Relaxed crystal structures

Y2Pt2In (P4/mbm), relaxed in r2SCAN:
{"group": "P4/mbm", "cell": {"a": 7.719, "c": 3.691}, "sites": [["Y", "4g", 0.1702, 0.6702, 0], ["Pt", "4h", 0.3694, 0.8694, 0.5], ["In", "2b", 0, 0, 0.5]]}

Gd2Pt2In (P4/mbm), relaxed in r2SCAN:
{"group": "P4/mbm", "cell": {"a": 7.753, "c": 3.736}, "sites": [["Gd", "4g", 0.171, 0.671, 0], ["Pt", "4h", 0.3693, 0.8693, 0.5], ["In", "2b", 0, 0, 0.5]]}

Pt2InPb2 (P63/mmc), relaxed in r2SCAN:
{"group": "P6_3/mmc", "cell": {"a": 4.41, "c": 13.872}, "sites": [["Pt", "4f", "1/3", "2/3", 0.1524], ["Pb", "4f", "1/3", "2/3", 0.928], ["In", "2b", 0, 0, 0.25]]}

Hf2Zr2In (I4/mmm), relaxed in r2SCAN:
{"group": "I4/mmm", "cell": {"a": 3.142, "c": 22.897}, "sites": [["In", "2a", 0, 0, 0], ["Zr", "4e", 0, 0, 0.3983], ["Hf", "4e", 0, 0, 0.2019]]}

Hf2Zr2In (Cmmm), relaxed in r2SCAN:
{"group": "Cmmm", "cell": {"a": 4.455, "b": 22.325, "c": 4.458}, "sites": [["Zr", "2a", 0, 0, 0], ["Zr", "2c", 0.5, 0, 0.5], ["In", "4j", 0, 0.101, 0.5], ["Zr", "4i", 0, 0.401, 0], ["Hf", "4i", 0, 0.2013, 0], ["Hf", "4j", 0, 0.2989, 0.5]]}

Hf2Zr2In (P21/m), relaxed in r2SCAN:
{"group": "P2_1/m", "cell": {"a": 5.59, "b": 5.179, "c": 8.326, "beta": 111.84}, "sites": [["In", "2e", 0.7299, 0.25, 0.8039], ["Zr", "2e", 0.3461, 0.25, 0.0068], ["Zr", "2e", 0.9725, 0.25, 0.214], ["Hf", "2e", 0.5565, 0.25, 0.4027], ["Hf", "2e", 0.133, 0.25, 0.6088]]}

Rh2InPb2 (P63/mmc), relaxed in r2SCAN:
{"group": "P6_3/mmc", "cell": {"a": 4.369, "c": 13.474}, "sites": [["Rh", "4f", "1/3", "2/3", 0.15], ["Pb", "4f", "1/3", "2/3", 0.9225], ["In", "2b", 0, 0, 0.25]]}

Ir2InBi2 (P63/mmc), relaxed in r2SCAN:
{"group": "P6_3/mmc", "cell": {"a": 4.427, "c": 13.436}, "sites": [["Ir", "4f", "1/3", "2/3", 0.1523], ["Bi", "4f", "1/3", "2/3", 0.9241], ["In", "2b", 0, 0, 0.25]]}
